Relaxed structures: F-43m AlP(110) on Ia-3 Sc2O3(110)

6 cells of AlP(110) on 2 of Sc2O3(110), with [1-1-1] along [001]; the film is strained by +4.0% and +4.0% in the plane and −1.9% along its normal. The learned potential PET-MAD placed the film on the substrate, for up to three pairs of terminations. DFT then relaxed up to 6 Å on each side of the interface, with the rest of the substrate held and the rest of the film rigid, and the same atoms of each slab alone.

The interface (60 Al, 144 O, 60 P and 96 Sc atoms), relaxed in r2SCAN+rVV10:
360
Lattice="5.6819 8.0354 0 -11.3638 8.0354 0 0 0 53.76" pbc="T T F"
O -0.845 1.969 7.539
O -3.457 3.939 7.458
O -3.686 10.005 7.539
O -6.298 11.974 7.458
Sc 1.154 2.233 7.712
O -5.919 6.439 7.673
O 2.603 6.439 7.673
O -8.202 9.745 7.691
O 0.32 9.745 7.691
Sc -1.688 10.268 7.712
Sc -1.477 3.997 7.881
Sc -7.118 8.003 7.894
Sc 1.405 8.003 7.894
Sc -4.318 12.033 7.881
O 0.702 4.106 8.021
Sc -4.03 5.791 8.047
O -1.932 6.009 8.041
O -2.139 12.142 8.021
Sc -6.871 13.826 8.047
O -4.773 14.044 8.041
Sc -6.973 10.88 9.052
Sc 1.55 10.88 9.052
O -8.107 7.025 9.287
O 0.416 7.025 9.287
O -6.138 8.913 9.345
O 2.385 8.913 9.345
Sc -1.226 1.265 9.444
Sc -6.882 5.304 9.361
Sc 1.641 5.304 9.361
O -10.431 9.222 9.367
O -1.908 9.222 9.367
Sc -4.067 9.301 9.444
O -2.062 3.25 9.648
O -4.878 4.728 9.59
O -3.774 7.262 9.605
O 4.749 7.262 9.605
O -4.903 11.286 9.648
O -7.719 12.763 9.59
Sc -1.66 7.117 9.694
Sc -4.501 15.153 9.694
O 0.826 4.019 10.851
O -7.861 10.264 10.925
O 0.662 10.264 10.925
O -2.015 12.054 10.851
Sc -7.327 8.178 10.988
Sc 1.195 8.178 10.988
O -2.176 5.679 11.135
O -5.017 13.715 11.135
Sc 1.421 2.01 11.226
Sc -4.273 6.023 11.21
Sc 4.25 6.023 11.21
O -6.356 6.352 11.25
O 2.167 6.352 11.25
Sc -1.42 10.045 11.226
Sc -1.213 3.865 11.449
Sc -4.054 11.9 11.449
O -0.673 1.783 11.45
O -9.325 8.019 11.52
O -0.803 8.019 11.52
O -3.514 9.818 11.45
Sc -6.9 4.879 12.672
Sc 1.623 4.879 12.672
O -4.743 4.787 12.831
O -3.659 7.308 12.757
O 4.864 7.308 12.757
O -6.5 8.759 12.762
O 2.023 8.759 12.762
O -7.584 12.823 12.831
Sc -1.623 6.744 12.921
Sc -7.305 10.762 12.921
Sc 1.218 10.762 12.921
Sc -4.464 14.78 12.921
O -2.428 3.15 13.011
O -5.269 11.186 13.011
O 1.902 2.818 13.079
O -0.413 5.013 13.084
O -0.939 10.853 13.079
O -3.254 13.048 13.084
Sc -1.623 1.148 13.169
Sc -4.464 9.183 13.169
O -9.194 7.935 14.338
O -0.671 7.935 14.338
O -6.621 5.987 14.412
O 1.902 5.987 14.412
Sc -4.464 6.17 14.412
Sc 4.059 6.17 14.412
O -0.413 2.155 14.587
O -3.254 10.191 14.587
Sc -1.421 4.018 14.66
O -2.428 5.88 14.734
Sc -7.102 8.035 14.66
Sc 1.42 8.035 14.66
Sc -4.261 12.053 14.66
O -5.269 13.916 14.734
Sc -9.741 9.901 14.909
Sc -1.218 9.901 14.909
O -7.584 10.084 14.909
O 0.939 10.084 14.909
O -5.011 8.136 14.982
O 3.512 8.136 14.982
O -2.428 3.023 16.236
O -4.743 5.217 16.242
Sc -9.741 6.888 16.152
Sc -1.218 6.888 16.152
O -5.269 11.058 16.236
O -7.584 13.253 16.242
O -0.413 4.885 16.31
O -3.254 12.921 16.31
Sc -1.218 1.291 16.4
Sc -6.9 5.309 16.4
Sc 1.623 5.309 16.4
Sc -4.059 9.327 16.4
O 1.902 3.248 16.49
O -0.939 11.283 16.49
Sc -4.464 3.157 16.648
O -7.705 7.311 16.558
O 0.818 7.311 16.558
O -10.546 8.762 16.564
O -2.023 8.762 16.564
Sc -7.305 11.192 16.648
O -4.864 8.032 17.818
O 3.659 8.032 17.818
Sc -1.623 4.161 17.891
O -2.17 6.255 17.891
Sc -4.464 12.197 17.891
O -5.011 14.29 17.891
Sc 1.42 2.009 18.14
Sc -4.261 6.027 18.14
Sc 4.261 6.027 18.14
O -7.852 9.715 18.066
O 0.671 9.715 18.066
Sc -1.421 10.044 18.14
O -0.671 2.338 18.213
O -3.512 10.374 18.213
O -6.353 5.798 18.388
O 2.17 5.798 18.388
Sc -6.9 7.892 18.388
Sc 1.623 7.892 18.388
O -3.659 4.021 18.462
O -6.5 12.056 18.462
Sc -1.218 0.861 19.631
Sc -4.059 8.896 19.631
O 2.023 3.291 19.716
O -0.818 4.742 19.721
O -0.818 11.326 19.716
O -3.659 12.777 19.721
O -10.425 8.805 19.789
O -1.902 8.805 19.789
Sc -1.623 6.744 19.879
Sc -7.305 10.762 19.879
Sc 1.218 10.762 19.879
Sc -4.464 14.78 19.879
O -3.78 6.836 20.038
O 4.743 6.836 20.038
O -8.11 7.168 19.969
O 0.413 7.168 19.969
O -6.095 9.03 20.043
O 2.428 9.03 20.043
Sc -7.305 5.165 20.128
Sc 1.218 5.165 20.128
O -3.512 3.917 21.297
O -6.353 11.952 21.297
O -0.939 1.969 21.371
Sc 1.218 2.152 21.371
O -3.78 10.005 21.371
Sc -1.623 10.188 21.371
O -6.095 6.173 21.545
O 2.428 6.173 21.545
Sc -1.421 4.018 21.619
Sc -7.102 8.035 21.619
Sc 1.42 8.035 21.619
Sc -4.261 12.053 21.619
O -8.11 9.898 21.693
O 0.413 9.898 21.693
O 0.671 4.119 21.941
Sc -4.059 5.883 21.867
O -1.902 6.066 21.867
O -2.17 12.154 21.941
Sc -6.9 13.919 21.867
O -4.743 14.101 21.867
Sc -6.92 10.891 23.098
Sc 1.617 10.905 23.1
O -8.108 7.04 23.217
O 0.387 7.018 23.152
O 2.457 8.915 23.177
O -1.914 9.216 23.195
Sc 1.675 5.319 23.324
O -6.097 8.904 23.252
O -10.434 9.267 23.267
Sc -4.058 9.303 23.348
Sc -1.224 1.307 23.363
Sc -6.916 5.306 23.377
O -3.777 7.268 23.419
O 4.783 7.269 23.437
O -1.992 3.338 23.524
O -4.882 4.769 23.466
O -4.857 11.319 23.501
O -7.679 12.77 23.474
Sc -10.139 7.192 23.604
Sc -1.638 7.199 23.578
Sc 1.197 8.187 24.744
O 0.578 10.215 24.682
O 0.916 4.018 24.767
O -7.932 10.257 24.803
Sc -7.251 8.171 24.891
O -2.022 12.069 24.903
O -2.225 5.76 25.046
Sc -4.31 5.982 25.037
O 2.203 6.378 25.088
O -4.812 13.765 25.073
Sc -7.079 14.002 25.134
Sc 1.417 2.023 25.175
O -6.311 6.327 25.184
Sc -1.389 10.029 25.168
Sc -1.057 3.996 25.282
Sc -4.07 11.876 25.253
O -0.703 1.944 25.408
O -3.508 9.748 25.361
O -0.823 8.01 25.502
O -9.315 8.099 25.534
O 2.244 8.945 26.186
O -4.547 4.497 26.275
Sc 1.675 4.985 26.532
O 4.993 7.25 26.493
O -6.292 8.872 26.467
O -7.687 12.731 26.533
Sc -6.628 4.739 26.607
Sc -7.245 10.793 26.704
O -5.299 11.304 26.676
O -0.329 5.183 26.762
Sc -1.626 6.681 26.772
Sc 1.267 10.649 26.838
Sc -4.432 14.875 26.801
Sc 4.048 8.942 26.873
O -0.76 10.732 26.944
Sc -4.524 9.379 27.06
O 1.787 2.925 27.174
O -3.693 7.407 27.334
O -2.741 13.784 27.468
O -2.555 2.488 27.937
Al 1.654 2.569 28.947
Al -4 6.751 29.018
P 0.106 0.781 29.094
P 2.093 7.538 29.052
P -5.614 4.954 29.156
P -3.593 11.265 29.16
Al -2.343 13.347 29.168
P -7.371 10.16 29.265
Al -2.271 1.624 29.442
P -1.7 6.279 29.368
Al -0.104 7.922 29.724
Al -5.797 11.814 29.652
P 1.144 4.12 30.844
Al 2.514 6.133 30.938
Al -5.089 3.612 31.026
P -8.446 6.83 30.977
P -4.577 8.142 30.954
P -6.474 13.585 31.017
Al -5.07 15.569 31.014
Al -1.164 4.79 31.084
Al -6.913 8.727 31.058
P -0.771 9.636 31.113
Al -3.165 10.09 31.112
P -2.745 2.97 31.232
P 0.145 0.842 32.932
Al 1.59 2.818 32.863
Al -4.089 6.813 32.903
P 2.063 7.483 32.903
P -7.428 10.168 32.922
Al -6.006 12.158 32.95
Al -2.235 13.524 32.914
P -5.561 4.882 32.969
P -1.712 6.19 32.954
Al -0.277 8.154 32.976
Al 3.472 9.477 32.977
P -3.65 11.536 32.953
P -2.692 2.834 34.827
P 1.096 4.174 34.827
Al -1.258 4.808 34.827
Al 2.53 6.147 34.827
P -8.373 6.852 34.827
P -4.586 8.191 34.827
Al -6.94 8.826 34.827
P -0.798 9.53 34.827
Al -3.152 10.165 34.827
Al 0.636 11.504 34.827
P -6.48 13.548 34.827
Al -5.046 15.522 34.827
P 0.149 0.825 36.723
Al 1.583 2.799 36.723
P -5.533 4.843 36.723
P -1.745 6.182 36.723
Al -4.099 6.817 36.723
P 2.043 7.522 36.723
Al -0.311 8.156 36.723
Al 3.477 9.495 36.723
P -7.426 10.2 36.723
P -3.639 11.539 36.723
Al -5.993 12.174 36.723
Al -2.205 13.513 36.723
P -2.692 2.834 38.619
P 1.096 4.174 38.619
Al -1.258 4.808 38.619
Al 2.53 6.147 38.619
P -8.373 6.852 38.619
P -4.586 8.191 38.619
Al -6.94 8.826 38.619
P -0.798 9.53 38.619
Al -3.152 10.165 38.619
Al 0.636 11.504 38.619
P -6.48 13.548 38.619
Al -5.046 15.522 38.619
P 0.149 0.825 40.515
Al 1.583 2.799 40.515
P -5.533 4.843 40.515
P -1.745 6.182 40.515
Al -4.099 6.817 40.515
P 2.043 7.522 40.515
Al -0.311 8.156 40.515
Al 3.477 9.495 40.515
P -7.426 10.2 40.515
P -3.639 11.539 40.515
Al -5.993 12.174 40.515
Al -2.205 13.513 40.515
P -2.68 2.809 42.419
P 1.108 4.149 42.419
Al -1.252 4.796 42.39
Al 2.536 6.135 42.39
P -8.362 6.827 42.419
P -4.574 8.166 42.419
Al -6.934 8.813 42.39
P -0.786 9.506 42.419
Al -3.146 10.153 42.39
Al 0.642 11.492 42.39
P -6.468 13.523 42.419
Al -5.04 15.51 42.39
P 0.149 0.824 44.313
P -5.533 4.841 44.313
P -1.745 6.18 44.313
P 2.043 7.52 44.313
P -7.427 10.198 44.313
P -3.639 11.537 44.313
Al 1.584 2.79 44.367
Al -4.098 6.807 44.367
Al -0.31 8.147 44.367
Al 3.478 9.486 44.367
Al -5.992 12.164 44.367
Al -2.204 13.504 44.367
Al -1.12 4.424 45.741
Al 2.668 5.764 45.741
Al -6.802 8.442 45.741
Al -3.014 9.781 45.741
Al 0.774 11.12 45.741
Al -4.908 15.138 45.741
P -2.655 2.731 46.306
P 1.133 4.07 46.306
P -8.337 6.749 46.306
P -4.549 8.088 46.306
P -0.761 9.427 46.306
P -6.443 13.445 46.306

The strained slab of F-43m AlP(110) alone (60 Al and 60 P atoms), relaxed in r2SCAN+rVV10:
120
Lattice="5.6819 8.0354 0 -11.3638 8.0354 0 0 0 30.72" pbc="T T F"
P 0.164 0.751 6.726
P -5.517 4.768 6.727
P -1.729 6.109 6.727
P 2.059 7.446 6.726
P -7.411 10.127 6.728
P -3.624 11.466 6.726
Al 1.7 2.439 7.295
Al -3.982 6.455 7.295
Al -0.192 7.796 7.294
Al 3.592 9.135 7.295
Al -5.876 11.814 7.295
Al -2.087 13.153 7.295
P -2.709 2.858 8.722
P 1.079 4.197 8.722
Al -1.271 4.822 8.661
Al 2.516 6.161 8.661
P -8.39 6.877 8.721
P -4.602 8.214 8.723
Al -6.952 8.84 8.661
P -0.815 9.554 8.721
Al -3.165 10.18 8.662
Al 0.623 11.518 8.662
P -6.498 13.572 8.722
Al -5.059 15.537 8.661
P 0.143 0.821 10.613
Al 1.573 2.807 10.64
P -5.539 4.839 10.612
P -1.75 6.178 10.612
Al -4.109 6.824 10.641
P 2.037 7.518 10.613
Al -0.321 8.165 10.64
Al 3.467 9.502 10.639
P -7.432 10.197 10.613
P -3.644 11.536 10.613
Al -6.003 12.182 10.64
Al -2.216 13.522 10.639
P -2.707 2.852 12.516
P 1.081 4.191 12.516
Al -1.273 4.825 12.516
Al 2.515 6.164 12.516
P -8.388 6.869 12.516
P -4.601 8.209 12.516
Al -6.955 8.843 12.516
P -0.813 9.548 12.516
Al -3.167 10.182 12.516
Al 0.621 11.521 12.516
P -6.495 13.565 12.516
Al -5.061 15.539 12.516
P 0.134 0.843 14.412
Al 1.568 2.816 14.412
P -5.548 4.861 14.412
P -1.76 6.2 14.412
Al -4.114 6.834 14.412
P 2.028 7.539 14.412
Al -0.326 8.173 14.412
Al 3.462 9.512 14.412
P -7.441 10.217 14.412
P -3.654 11.557 14.412
Al -6.008 12.191 14.412
Al -2.22 13.53 14.412
P -2.707 2.852 16.308
P 1.081 4.191 16.308
Al -1.273 4.825 16.308
Al 2.515 6.164 16.308
P -8.388 6.869 16.308
P -4.601 8.209 16.308
Al -6.955 8.843 16.308
P -0.813 9.548 16.308
Al -3.167 10.182 16.308
Al 0.621 11.521 16.308
P -6.495 13.565 16.308
Al -5.061 15.539 16.308
P 0.134 0.843 18.204
Al 1.568 2.816 18.203
P -5.548 4.861 18.204
P -1.76 6.2 18.204
Al -4.114 6.834 18.203
P 2.028 7.539 18.204
Al -0.326 8.173 18.203
Al 3.462 9.512 18.203
P -7.441 10.217 18.204
P -3.654 11.557 18.204
Al -6.008 12.191 18.203
Al -2.22 13.53 18.203
P -2.695 2.827 20.108
P 1.093 4.166 20.108
Al -1.267 4.813 20.079
Al 2.521 6.152 20.079
P -8.377 6.844 20.108
P -4.589 8.184 20.108
Al -6.949 8.831 20.079
P -0.801 9.523 20.108
Al -3.161 10.17 20.079
Al 0.627 11.509 20.079
P -6.483 13.541 20.108
Al -5.055 15.527 20.079
P 0.134 0.841 22.001
P -5.548 4.859 22.001
P -1.76 6.198 22.001
P 2.028 7.537 22.001
P -7.442 10.215 22.001
P -3.654 11.555 22.001
Al 1.569 2.807 22.056
Al -4.113 6.825 22.056
Al -0.325 8.164 22.056
Al 3.463 9.503 22.056
Al -6.007 12.182 22.056
Al -2.219 13.521 22.056
Al -1.135 4.442 23.43
Al 2.653 5.781 23.43
Al -6.817 8.459 23.43
Al -3.029 9.799 23.43
Al 0.759 11.138 23.43
Al -4.923 15.155 23.43
P -2.67 2.748 23.995
P 1.118 4.087 23.995
P -8.352 6.766 23.995
P -4.564 8.105 23.995
P -0.776 9.444 23.995
P -6.458 13.462 23.995

The interface (60 Al, 144 O, 60 P and 96 Sc atoms), relaxed in r2SCAN+rVV10:
360
Lattice="5.6819 8.0354 0 -11.3638 8.0354 0 0 0 51.84" pbc="T T F"
O 0.885 1.275 6.707
O -8.208 6.831 6.702
O 0.315 6.831 6.702
O -1.956 9.31 6.707
Sc -3.897 2.942 6.823
O -6.112 9.026 6.792
O 2.411 9.026 6.792
Sc -6.738 10.978 6.823
O -4.955 4.7 6.864
O -7.796 12.736 6.864
Sc -1.196 1.28 7.008
O -1.998 3.292 7.02
Sc -6.881 5.369 6.985
Sc 1.642 5.369 6.985
Sc -4.037 9.315 7.008
O -4.838 11.327 7.02
O -3.697 7.355 7.064
O 4.826 7.355 7.064
Sc -10.138 7.319 7.152
Sc -1.615 7.319 7.152
O 0.819 4.048 8.187
Sc -7.284 8.191 8.206
Sc 1.239 8.191 8.206
O -2.022 12.084 8.187
O -7.834 10.309 8.346
O 0.689 10.309 8.346
Sc -4.203 6.022 8.446
Sc -7.044 14.057 8.446
Sc 1.431 2.044 8.51
O -2.148 5.714 8.496
Sc -1.41 10.079 8.51
O -4.989 13.749 8.496
O -6.322 6.366 8.613
O 2.201 6.366 8.613
Sc -1.215 3.912 8.807
Sc -4.056 11.947 8.807
O -0.637 1.825 8.876
O -9.348 8.085 8.866
O -0.825 8.085 8.866
O -3.478 9.86 8.876
Sc -6.876 4.875 10.078
Sc 1.647 4.875 10.078
O -3.662 7.302 10.125
O 4.861 7.302 10.125
O -6.51 8.752 10.108
O 2.013 8.752 10.108
O -4.745 4.79 10.195
O -7.586 12.826 10.195
Sc -1.639 6.75 10.296
Sc -7.302 10.771 10.321
Sc 1.221 10.771 10.321
Sc -4.48 14.786 10.296
O -2.433 3.157 10.378
O -5.274 11.193 10.378
O 1.902 2.85 10.454
O -0.4 5.02 10.453
Sc -4.477 9.169 10.545
Sc 4.046 9.169 10.545
O -0.94 10.886 10.454
O -3.241 13.055 10.453
O -9.194 7.935 11.69
O -0.671 7.935 11.69
O -6.621 5.987 11.764
O 1.902 5.987 11.764
Sc -4.464 6.17 11.764
Sc 4.059 6.17 11.764
O -0.413 2.155 11.938
O -3.254 10.191 11.938
Sc -1.421 4.018 12.012
Sc -7.102 8.035 12.012
Sc 1.42 8.035 12.012
Sc -4.261 12.053 12.012
O -2.428 5.88 12.086
O -5.269 13.916 12.086
O -5.011 8.136 12.334
O 3.512 8.136 12.334
Sc -9.741 9.901 12.26
Sc -1.218 9.901 12.26
O -7.584 10.084 12.26
O 0.939 10.084 12.26
Sc -9.741 6.888 13.503
Sc -1.218 6.888 13.503
O -2.428 3.023 13.588
O -4.743 5.217 13.593
O -5.269 11.058 13.588
O -7.584 13.253 13.593
O -0.413 4.885 13.662
O -3.254 12.921 13.662
Sc -1.218 1.291 13.752
O 1.902 3.248 13.842
Sc -6.9 5.309 13.752
Sc 1.623 5.309 13.752
Sc -4.059 9.327 13.752
O -0.939 11.283 13.842
O -7.705 7.311 13.91
O 0.818 7.311 13.91
O -10.546 8.762 13.915
O -2.023 8.762 13.915
Sc -4.464 3.157 14
Sc -7.305 11.192 14
Sc -1.623 4.161 15.243
O -2.17 6.255 15.243
O -4.864 8.032 15.169
O 3.659 8.032 15.169
Sc -4.464 12.197 15.243
O -5.011 14.29 15.243
O -7.852 9.715 15.418
O 0.671 9.715 15.418
Sc 1.42 2.009 15.491
Sc -4.261 6.027 15.491
Sc 4.261 6.027 15.491
Sc -1.421 10.044 15.491
O -0.671 2.338 15.565
O -3.512 10.374 15.565
O -6.353 5.798 15.74
O 2.17 5.798 15.74
Sc -6.9 7.892 15.74
Sc 1.623 7.892 15.74
O -3.659 4.021 15.813
O -6.5 12.056 15.813
Sc -1.218 0.861 16.983
Sc -4.059 8.896 16.983
O 2.023 3.291 17.067
O -0.818 4.742 17.073
O -10.425 8.805 17.141
O -1.902 8.805 17.141
O -0.818 11.326 17.067
O -3.659 12.777 17.073
Sc -1.623 6.744 17.231
Sc -7.305 10.762 17.231
Sc 1.218 10.762 17.231
Sc -4.464 14.78 17.231
O -8.11 7.168 17.321
O 0.413 7.168 17.321
O -3.78 6.836 17.39
O 4.743 6.836 17.39
O -6.095 9.03 17.395
O 2.428 9.03 17.395
Sc -7.305 5.165 17.48
Sc 1.218 5.165 17.48
O -3.512 3.917 18.649
O -6.353 11.952 18.649
O -0.939 1.969 18.723
Sc 1.218 2.152 18.723
O -3.78 10.005 18.723
Sc -1.623 10.188 18.723
O -6.095 6.173 18.897
O 2.428 6.173 18.897
Sc -1.421 4.018 18.971
Sc -7.102 8.035 18.971
Sc 1.42 8.035 18.971
O -8.11 9.898 19.045
O 0.413 9.898 19.045
Sc -4.261 12.053 18.971
Sc -4.059 5.883 19.219
O -1.902 6.066 19.219
Sc -6.9 13.919 19.219
O -4.743 14.101 19.219
O 0.671 4.119 19.293
O -2.17 12.154 19.293
Sc -4.059 2.87 20.462
O -8.11 7.04 20.547
O 0.413 7.04 20.547
Sc -6.9 10.905 20.462
O -6.095 8.903 20.621
O 2.428 8.903 20.621
O -10.425 9.235 20.552
O -1.902 9.235 20.552
Sc -1.218 1.291 20.711
Sc -6.9 5.309 20.711
Sc 1.623 5.309 20.711
Sc -4.059 9.327 20.711
O -3.78 7.266 20.8
O 4.743 7.266 20.8
O -2.023 3.294 20.869
O -4.864 4.745 20.874
O -4.864 11.329 20.869
O -7.705 12.78 20.874
Sc -10.146 7.174 20.959
Sc -1.623 7.174 20.959
O 0.828 3.957 22.096
Sc -7.322 8.178 22.156
Sc 1.225 8.183 22.231
O -7.889 10.276 22.167
O -2.002 12.088 22.187
O -2.181 5.651 22.327
O 0.742 10.294 22.261
Sc -4.263 6.017 22.431
Sc 4.268 6.038 22.435
Sc -1.406 10.046 22.419
O -5.01 13.767 22.405
O 2.194 6.376 22.473
Sc -9.947 10.021 22.465
O -6.37 6.352 22.566
O -0.809 8.054 22.648
O -3.487 9.856 22.646
Sc -1.215 3.832 22.7
O -9.363 8.015 22.734
Sc -4.043 11.932 22.671
O -0.691 1.725 22.785
Sc 1.648 4.875 23.882
O -3.654 7.342 23.925
O -6.517 8.801 23.9
Sc -6.846 4.865 24.018
O -7.572 12.809 24.019
O -4.747 4.796 24.096
Sc -1.616 6.697 24.11
Sc -7.235 10.784 24.137
O -0.36 5.002 24.222
O 4.845 7.272 24.209
O 2.029 8.819 24.174
Sc 1.215 10.769 24.246
O -5.249 11.285 24.222
Sc -4.466 14.87 24.221
O -0.873 10.871 24.323
O 1.965 2.8 24.407
O -2.347 3.096 24.402
Sc -4.507 9.191 24.389
O -3.227 13.168 24.455
Sc 4.029 9.183 24.605
O -0.652 8.043 25.184
O 1.944 6.141 25.367
O -9.197 8.125 25.387
Sc 3.883 6.057 25.63
Sc -4.333 6.321 25.604
O -3.34 10.253 25.588
O -2.48 5.738 25.688
Sc -7.042 7.969 25.734
Sc -1.297 4.197 25.864
Sc -1.489 9.671 25.909
Sc -4.101 12.048 25.869
O -6.428 5.92 26.001
Sc 1.141 7.873 25.986
O -5.065 8.126 26.043
O -7.226 10.05 26.121
Sc -9.482 9.875 26.166
O -0.21 2.145 26.305
O 3.333 8.085 26.446
O -5.484 13.569 26.427
O 0.496 9.885 26.675
Al -6.672 5.873 27.855
Al -6.793 10.122 27.933
P -2.069 11.851 27.935
P -7.933 12.221 27.941
Al -0.517 6.139 28.008
P 3.901 7.964 28.048
Al -0.703 2.083 28.082
P -1.858 8.16 28.101
Al -6.135 13.812 28.105
P -7.81 7.984 28.21
P -1.955 4.031 28.264
Al -0.336 10.03 28.285
P -4.916 6.043 29.645
Al -3.507 8.093 29.738
P -4.981 10.056 29.666
P 0.894 2.029 29.854
Al 2.187 4.119 29.929
Al 2.243 7.982 29.918
Al -3.443 11.914 29.864
Al -3.47 4.117 29.982
P 0.827 6.073 29.994
Al -9.203 8.011 30.026
P -4.767 13.971 29.965
P 1.02 10.067 30.107
Al -6.288 6.017 31.691
P -2.105 8.047 31.747
Al -6.302 10.041 31.716
Al -0.621 2.051 31.755
P -1.995 4.066 31.838
Al -0.668 6.087 31.811
P -7.673 8.023 31.827
P 3.741 8.029 31.764
Al -0.666 10.003 31.815
P -7.697 12.034 31.79
P -2.003 12.027 31.769
Al -6.316 14.014 31.797
P 0.824 2.007 33.671
Al -3.475 4.016 33.67
Al 2.207 4.016 33.67
P -4.858 6.025 33.671
P 0.824 6.025 33.671
Al -9.157 8.034 33.67
Al -3.475 8.034 33.67
Al 2.207 8.034 33.67
P -4.858 10.043 33.671
P 0.824 10.043 33.671
Al -3.475 12.052 33.67
P -4.858 14.06 33.671
Al -0.634 2.007 35.566
P -2.017 4.016 35.566
Al -6.316 6.025 35.566
Al -0.634 6.025 35.566
P -7.699 8.034 35.566
P -2.017 8.034 35.566
P 3.665 8.034 35.566
Al -6.316 10.043 35.566
Al -0.634 10.043 35.566
P -7.699 12.052 35.566
P -2.017 12.051 35.566
Al -6.316 14.061 35.566
P 0.824 2.007 37.462
Al -3.475 4.016 37.462
Al 2.207 4.016 37.462
P -4.858 6.025 37.462
P 0.824 6.025 37.462
Al -9.157 8.034 37.462
Al -3.475 8.034 37.462
Al 2.207 8.034 37.462
P -4.858 10.043 37.462
P 0.824 10.043 37.462
Al -3.475 12.052 37.462
P -4.858 14.06 37.462
Al -0.634 2.007 39.358
P -2.017 4.016 39.358
Al -6.316 6.025 39.358
Al -0.634 6.025 39.358
P -7.699 8.034 39.358
P -2.017 8.034 39.358
P 3.665 8.034 39.358
Al -6.316 10.043 39.358
Al -0.634 10.043 39.358
P -7.699 12.052 39.358
P -2.017 12.051 39.358
Al -6.316 14.061 39.358
Al -3.489 4.018 41.233
Al 2.193 4.018 41.233
Al -9.171 8.036 41.233
Al -3.489 8.036 41.233
Al 2.193 8.036 41.233
Al -3.489 12.053 41.233
P 0.796 2.009 41.262
P -4.885 6.027 41.262
P 0.796 6.027 41.262
P -4.885 10.045 41.262
P 0.797 10.045 41.262
P -4.885 14.063 41.262
Al -0.644 2.006 43.211
P -2.019 4.015 43.156
Al -6.325 6.023 43.211
Al -0.643 6.023 43.211
P -7.701 8.033 43.156
P -2.019 8.033 43.156
P 3.663 8.033 43.156
Al -6.325 10.041 43.211
Al -0.643 10.041 43.211
P -7.701 12.05 43.156
P -2.019 12.05 43.156
Al -6.325 14.059 43.211
Al -3.883 4.019 44.585
Al 1.799 4.019 44.585
Al -9.565 8.036 44.585
Al -3.883 8.037 44.585
Al 1.799 8.037 44.585
Al -3.883 12.054 44.585
P 0.714 2.007 45.149
P -4.968 6.025 45.149
P 0.714 6.025 45.149
P -4.968 10.043 45.149
P 0.714 10.043 45.149
P -4.968 14.061 45.149
